Relaxed point defects in TiBaN2 (P3121)

Each is one defect in a periodic cell, named by the atoms that it adds and removes. Nearby atoms may have rearranged, and its site needn't be the most stable one. Unless it was free, the lattice is the bulk crystal's, which may come from another functional.

One interstitial He atom (Ba12HeN24Ti12), relaxed in r2SCAN with the lattice free:
49
Lattice="6.016 0.0087 6.8872 6.0034 0.0012 -6.8762 -18.0207 10.3844 -0.0108" pbc="T T T"
N -1.194 3.741 -3.609
N -10.196 8.924 -3.633
Ba -7.045 8.592 -3.455
Ba 1.929 3.362 -3.447
N 3.812 0.857 -3.291
N -5.165 6.036 -3.277
Ti -1.351 2.315 -2.304
Ti 4.665 2.323 -2.306
Ti -10.341 7.503 -2.321
Ti -4.326 7.509 -2.298
N 0.354 2.322 -1.324
N 6.358 2.291 -1.324
N -8.644 7.518 -1.332
N -2.635 7.501 -1.31
Ba 2.109 0.01 -1.159
Ba -6.92 5.204 -1.165
Ba -0.876 5.212 -1.168
Ba -9.903 10.386 -1.168
N -2.665 2.869 -1.004
N 3.356 2.899 -0.994
N -11.648 8.076 -1.012
N -5.636 8.092 -0.991
Ti -4.374 2.866 -0.028
Ti 1.662 2.897 -0.012
Ti -13.339 8.087 -0.014
Ti -7.338 8.093 -0.018
N -5.256 4.332 0.946
N 0.826 4.371 0.97
N -14.201 9.557 0.955
N -8.184 9.565 0.961
Ba -1.054 1.827 1.133
Ba 4.938 1.849 1.142
He -2.656 4.605 1.132
Ba -10.06 7.03 1.125
Ba -4.069 7.055 1.134
N 1.816 1.478 1.301
N 7.817 1.474 1.309
N -7.183 6.683 1.3
N -1.123 6.72 1.326
Ti 2.672 0.011 2.281
Ti 8.682 0.014 2.287
Ti -6.347 5.2 2.273
Ti -0.298 5.222 2.299
N -1.157 3.743 3.275
N -10.173 8.925 3.262
Ba 1.948 3.372 3.435
Ba -7.057 8.581 3.43
N 3.823 0.855 3.592
N -5.168 6.037 3.583
